Relaxed structures from a DFT study of CH3CH2CH adsorbed on Si-terminated IrSi(011) (axes b < a < c)

They can include metastable forms and reference structures, such as a clean host or a free molecule. Learned potentials proposed many of the starting structures, and made any amorphous part.

A slab (C3H6Ir48Si48), relaxed in rev-vdW-DF2 with the first 48 atoms held:
105
Lattice="13.176 0 0 -5.5698 11.9409 0 0 0 25" pbc="T T F"
Si 6.923 2.416 6
Si -0.296 2.818 6
Si 2.237 5.401 6
Si 8.194 5.803 6
Si -2.449 8.386 6
Si 3.507 8.788 6
Si 6.04 11.371 6
Si -1.179 11.774 6
Ir 0.398 0.6 6.788
Ir 4.62 2.107 6.788
Ir 8.888 3.585 6.788
Ir -0.066 5.092 6.788
Ir 4.201 6.571 6.788
Ir 8.423 8.078 6.788
Ir -0.485 9.556 6.788
Ir 3.737 11.063 6.788
Ir 6.696 0.194 7.05
Ir 10.963 1.672 7.05
Ir 2.009 3.179 7.05
Ir 6.277 4.657 7.05
Ir -2.677 6.164 7.05
Ir 1.59 7.643 7.05
Ir 5.812 9.15 7.05
Ir -3.096 10.628 7.05
Si 2.703 0.961 7.837
Si 8.66 1.364 7.837
Si 11.193 3.947 7.837
Si 3.973 4.349 7.837
Si 6.506 6.932 7.837
Si -0.713 7.334 7.837
Si 1.82 9.917 7.837
Si 7.777 10.319 7.837
Si 12.434 0.724 8.916
Si 5.215 1.126 8.916
Si 7.747 3.709 8.916
Si 0.528 4.111 8.916
Si 3.061 6.694 8.916
Si 9.018 7.096 8.916
Si -1.625 9.68 8.916
Si 4.331 10.082 8.916
Ir 10.131 0.415 9.704
Ir 1.222 1.894 9.704
Ir 5.444 3.401 9.704
Ir 9.712 4.879 9.704
Ir 0.758 6.386 9.704
Ir 5.025 7.864 9.704
Ir -3.929 9.371 9.704
Ir 0.339 10.849 9.704
Ir -1.367 2.978 9.895
Ir 2.834 4.486 9.908
Ir 7.113 5.955 9.906
Ir -1.851 7.471 9.904
Ir 2.423 8.943 9.911
Ir 6.639 10.455 9.909
Ir -2.262 11.926 9.909
Ir 7.549 1.539 9.97
Si 3.501 2.266 10.734
Si 9.537 2.672 10.728
Si -1.174 5.254 10.74
Si 4.808 5.639 10.732
Si 7.315 8.236 10.729
Si 0.131 8.613 10.743
Si 2.636 11.219 10.732
Si -4.555 11.602 10.733
Si 0.089 2.107 11.873
Si 6.068 2.447 11.86
Si 8.607 5.072 11.876
Si 1.436 5.464 11.885
Si 3.895 8.089 11.882
Si -3.241 8.435 11.878
Si -0.801 11.066 11.884
Si 5.245 11.415 11.878
Ir 10.939 1.838 12.51
Ir 6.827 0.231 12.556
Ir 2.143 3.245 12.572
Ir 6.263 4.798 12.552
Ir -2.532 6.216 12.557
Ir 1.59 7.795 12.591
Ir 5.962 9.206 12.573
Ir -3.101 10.775 12.581
Ir 4.169 1.315 12.798
Ir 8.262 2.818 12.768
Ir -0.5 4.285 12.786
Ir 3.673 5.846 12.796
Ir 7.994 7.269 12.774
Ir -1.015 8.821 12.795
Ir 3.309 10.275 12.793
Ir 7.474 11.806 12.785
Si 9.1 0.616 13.4
Si 1.834 1.032 13.414
Si 4.383 3.605 13.416
Si -0.298 6.574 13.413
Si 5.66 6.996 13.396
Si 8.206 9.555 13.41
Si 0.961 9.985 13.415
Si 10.399 3.985 13.56
C 8.937 3.725 14.664
H 8.395 4.673 14.808
H 6.881 1.903 15.467
H 9.407 1.906 15.736
C 8.818 2.833 15.877
C 7.374 2.491 16.258
H 6.785 3.409 16.408
H 9.293 3.367 16.723
H 7.342 1.907 17.189

A slab (C3H6Ir48Si48), relaxed in rev-vdW-DF2 with the first 48 atoms held:
105
Lattice="13.176 0 0 -5.5698 11.9409 0 0 0 25" pbc="T T F"
Si 6.923 2.416 6
Si -0.296 2.818 6
Si 2.237 5.401 6
Si 8.194 5.803 6
Si -2.449 8.386 6
Si 3.507 8.788 6
Si 6.04 11.371 6
Si -1.179 11.774 6
Ir 0.398 0.6 6.788
Ir 4.62 2.107 6.788
Ir 8.888 3.585 6.788
Ir -0.066 5.092 6.788
Ir 4.201 6.571 6.788
Ir 8.423 8.078 6.788
Ir -0.485 9.556 6.788
Ir 3.737 11.063 6.788
Ir 6.696 0.194 7.05
Ir 10.963 1.672 7.05
Ir 2.009 3.179 7.05
Ir 6.277 4.657 7.05
Ir -2.677 6.164 7.05
Ir 1.59 7.643 7.05
Ir 5.812 9.15 7.05
Ir -3.096 10.628 7.05
Si 2.703 0.961 7.837
Si 8.66 1.364 7.837
Si 11.193 3.947 7.837
Si 3.973 4.349 7.837
Si 6.506 6.932 7.837
Si -0.713 7.334 7.837
Si 1.82 9.917 7.837
Si 7.777 10.319 7.837
Si 12.434 0.724 8.916
Si 5.215 1.126 8.916
Si 7.747 3.709 8.916
Si 0.528 4.111 8.916
Si 3.061 6.694 8.916
Si 9.018 7.096 8.916
Si -1.625 9.68 8.916
Si 4.331 10.082 8.916
Ir 10.131 0.415 9.704
Ir 1.222 1.894 9.704
Ir 5.444 3.401 9.704
Ir 9.712 4.879 9.704
Ir 0.758 6.386 9.704
Ir 5.025 7.864 9.704
Ir -3.929 9.371 9.704
Ir 0.339 10.849 9.704
Ir -1.367 2.978 9.894
Ir 2.833 4.486 9.908
Ir 7.113 5.955 9.906
Ir -1.851 7.471 9.903
Ir 2.423 8.942 9.911
Ir 6.639 10.454 9.909
Ir -2.263 11.926 9.909
Ir 7.549 1.538 9.97
Si 3.501 2.266 10.733
Si 9.535 2.673 10.727
Si -1.173 5.254 10.739
Si 4.808 5.639 10.732
Si 7.315 8.236 10.73
Si 0.131 8.613 10.743
Si 2.637 11.218 10.731
Si -4.555 11.601 10.733
Si 0.089 2.106 11.872
Si 6.068 2.447 11.86
Si 8.607 5.071 11.877
Si 1.437 5.464 11.885
Si 3.896 8.089 11.882
Si -3.242 8.435 11.878
Si -0.802 11.065 11.884
Si 5.246 11.414 11.878
Ir 10.938 1.837 12.507
Ir 6.826 0.23 12.554
Ir 2.144 3.245 12.572
Ir 6.263 4.797 12.552
Ir -2.531 6.216 12.556
Ir 1.59 7.795 12.591
Ir 5.962 9.206 12.575
Ir -3.101 10.775 12.581
Ir 4.169 1.315 12.797
Ir 8.263 2.815 12.771
Ir -0.499 4.285 12.786
Ir 3.673 5.846 12.795
Ir 7.994 7.268 12.775
Ir -1.015 8.82 12.795
Ir 3.31 10.275 12.793
Ir 7.475 11.806 12.786
Si 9.099 0.616 13.4
Si 1.835 1.032 13.414
Si 4.385 3.605 13.416
Si -0.298 6.574 13.413
Si 5.661 6.995 13.396
Si 8.206 9.555 13.41
Si 0.961 9.984 13.414
Si 10.404 3.988 13.56
C 8.937 3.711 14.655
H 8.391 4.653 14.817
H 9.458 1.894 15.703
C 8.847 2.804 15.859
H 7.806 2.46 15.991
H 10.368 3.839 17.033
C 9.318 3.526 17.129
H 8.713 4.426 17.317
H 9.232 2.868 18.005

A slab (C3H6Ir48Si48), relaxed in rev-vdW-DF2 with the first 48 atoms held:
105
Lattice="13.176 0 0 -5.5698 11.9409 0 0 0 25" pbc="T T F"
Si 6.923 2.416 6
Si -0.296 2.818 6
Si 2.237 5.401 6
Si 8.194 5.803 6
Si -2.449 8.386 6
Si 3.507 8.788 6
Si 6.04 11.371 6
Si -1.179 11.774 6
Ir 0.398 0.6 6.788
Ir 4.62 2.107 6.788
Ir 8.888 3.585 6.788
Ir -0.066 5.092 6.788
Ir 4.201 6.571 6.788
Ir 8.423 8.078 6.788
Ir -0.485 9.556 6.788
Ir 3.737 11.063 6.788
Ir 6.696 0.194 7.05
Ir 10.963 1.672 7.05
Ir 2.009 3.179 7.05
Ir 6.277 4.657 7.05
Ir -2.677 6.164 7.05
Ir 1.59 7.643 7.05
Ir 5.812 9.15 7.05
Ir -3.096 10.628 7.05
Si 2.703 0.961 7.837
Si 8.66 1.364 7.837
Si 11.193 3.947 7.837
Si 3.973 4.349 7.837
Si 6.506 6.932 7.837
Si -0.713 7.334 7.837
Si 1.82 9.917 7.837
Si 7.777 10.319 7.837
Si 12.434 0.724 8.916
Si 5.215 1.126 8.916
Si 7.747 3.709 8.916
Si 0.528 4.111 8.916
Si 3.061 6.694 8.916
Si 9.018 7.096 8.916
Si -1.625 9.68 8.916
Si 4.331 10.082 8.916
Ir 10.131 0.415 9.704
Ir 1.222 1.894 9.704
Ir 5.444 3.401 9.704
Ir 9.712 4.879 9.704
Ir 0.758 6.386 9.704
Ir 5.025 7.864 9.704
Ir -3.929 9.371 9.704
Ir 0.339 10.849 9.704
Ir 7.525 1.505 9.914
Ir -1.375 2.974 9.91
Ir 2.84 4.489 9.914
Ir 7.113 5.954 9.911
Ir -1.85 7.473 9.909
Ir 2.43 8.945 9.906
Ir 6.644 10.462 9.948
Ir -2.258 11.931 9.911
Si 9.509 2.649 10.745
Si -1.169 5.253 10.74
Si 7.295 8.247 10.736
Si 0.132 8.624 10.732
Si 2.632 11.226 10.741
Si -4.538 11.608 10.737
Si 3.517 2.273 10.75
Si 4.835 5.628 10.752
Si 0.119 2.144 11.884
Si 6.146 2.511 11.892
Si 8.592 5.114 11.88
Si 1.463 5.476 11.88
Si 3.952 8.078 11.875
Si -3.232 8.466 11.874
Si -0.769 11.103 11.882
Si 5.265 11.457 11.867
Ir 6.854 0.287 12.59
Ir 10.991 1.849 12.592
Ir 2.169 3.269 12.602
Ir 6.295 4.832 12.624
Ir -2.523 6.255 12.566
Ir 1.619 7.825 12.562
Ir 5.914 9.256 12.648
Ir -3.071 10.796 12.591
Ir 4.206 1.347 12.81
Ir 8.388 2.877 12.812
Ir -0.481 4.336 12.808
Ir 3.694 5.865 12.777
Ir 7.973 7.299 12.754
Ir -0.99 8.85 12.798
Ir 3.322 10.304 12.798
Ir 7.506 11.828 12.787
Si 9.106 0.641 13.413
Si 1.867 1.05 13.413
Si 4.419 3.631 13.431
Si 10.362 4.045 13.408
Si -0.264 6.619 13.404
Si 8.225 9.569 13.386
Si 0.984 10.012 13.403
Si 5.688 6.983 13.637
C 5.379 8.482 14.684
H 4.292 8.597 14.844
H 6.221 11.12 15.371
H 7.241 8.826 15.726
C 6.156 8.995 15.873
C 5.892 10.467 16.196
H 4.815 10.644 16.345
H 5.875 8.382 16.751
H 6.421 10.774 17.11

A slab (C3H6Ir48Si48), relaxed in rev-vdW-DF2 with the first 48 atoms held:
105
Lattice="13.176 0 0 -5.5698 11.9409 0 0 0 25" pbc="T T F"
Si 6.923 2.416 6
Si -0.296 2.818 6
Si 2.237 5.401 6
Si 8.194 5.803 6
Si -2.449 8.386 6
Si 3.507 8.788 6
Si 6.04 11.371 6
Si -1.179 11.774 6
Ir 0.398 0.6 6.788
Ir 4.62 2.107 6.788
Ir 8.888 3.585 6.788
Ir -0.066 5.092 6.788
Ir 4.201 6.571 6.788
Ir 8.423 8.078 6.788
Ir -0.485 9.556 6.788
Ir 3.737 11.063 6.788
Ir 6.696 0.194 7.05
Ir 10.963 1.672 7.05
Ir 2.009 3.179 7.05
Ir 6.277 4.657 7.05
Ir -2.677 6.164 7.05
Ir 1.59 7.643 7.05
Ir 5.812 9.15 7.05
Ir -3.096 10.628 7.05
Si 2.703 0.961 7.837
Si 8.66 1.364 7.837
Si 11.193 3.947 7.837
Si 3.973 4.349 7.837
Si 6.506 6.932 7.837
Si -0.713 7.334 7.837
Si 1.82 9.917 7.837
Si 7.777 10.319 7.837
Si 12.434 0.724 8.916
Si 5.215 1.126 8.916
Si 7.747 3.709 8.916
Si 0.528 4.111 8.916
Si 3.061 6.694 8.916
Si 9.018 7.096 8.916
Si -1.625 9.68 8.916
Si 4.331 10.082 8.916
Ir 10.131 0.415 9.704
Ir 1.222 1.894 9.704
Ir 5.444 3.401 9.704
Ir 9.712 4.879 9.704
Ir 0.758 6.386 9.704
Ir 5.025 7.864 9.704
Ir -3.929 9.371 9.704
Ir 0.339 10.849 9.704
Ir 7.522 1.501 9.903
Ir -1.381 2.972 9.911
Ir 2.836 4.484 9.909
Ir 7.111 5.955 9.908
Ir 2.435 8.947 9.895
Ir 6.635 10.455 9.907
Ir -2.259 11.927 9.905
Ir -1.823 7.509 9.972
Si 3.513 2.265 10.728
Si 9.503 2.643 10.742
Si -1.168 5.249 10.735
Si 4.819 5.63 10.731
Si 7.307 8.234 10.733
Si 0.159 8.644 10.735
Si 2.627 11.226 10.732
Si -4.567 11.611 10.722
Si 0.087 2.118 11.879
Si 6.131 2.462 11.876
Si 8.573 5.095 11.884
Si 1.437 5.44 11.877
Si 3.892 8.07 11.87
Si -3.295 8.413 11.864
Si -0.767 11.03 11.885
Si 5.238 11.433 11.882
Ir 1.566 7.798 12.504
Ir -3.116 10.769 12.526
Ir 6.842 0.243 12.554
Ir 10.959 1.822 12.59
Ir 2.159 3.232 12.57
Ir 6.271 4.801 12.58
Ir -2.544 6.201 12.565
Ir 5.947 9.211 12.566
Ir 4.19 1.291 12.774
Ir 8.357 2.849 12.795
Ir -0.495 4.3 12.793
Ir 3.67 5.832 12.781
Ir 7.975 7.284 12.797
Ir -1.097 8.785 12.793
Ir 3.307 10.251 12.771
Ir 7.472 11.812 12.787
Si 9.073 0.6 13.413
Si 1.849 1.023 13.384
Si 4.401 3.582 13.409
Si 10.333 4.011 13.416
Si -0.272 6.58 13.417
Si 5.639 6.998 13.41
Si 8.187 9.575 13.408
Si 1.042 9.967 13.555
C -0.318 9.567 14.733
H -1.265 11.501 14.901
H -0.103 8.678 15.343
C -1.097 10.598 15.515
H -2.098 10.206 15.767
H 0.628 11.443 16.542
C -0.344 10.99 16.792
H -0.155 10.115 17.433
H -0.923 11.721 17.374
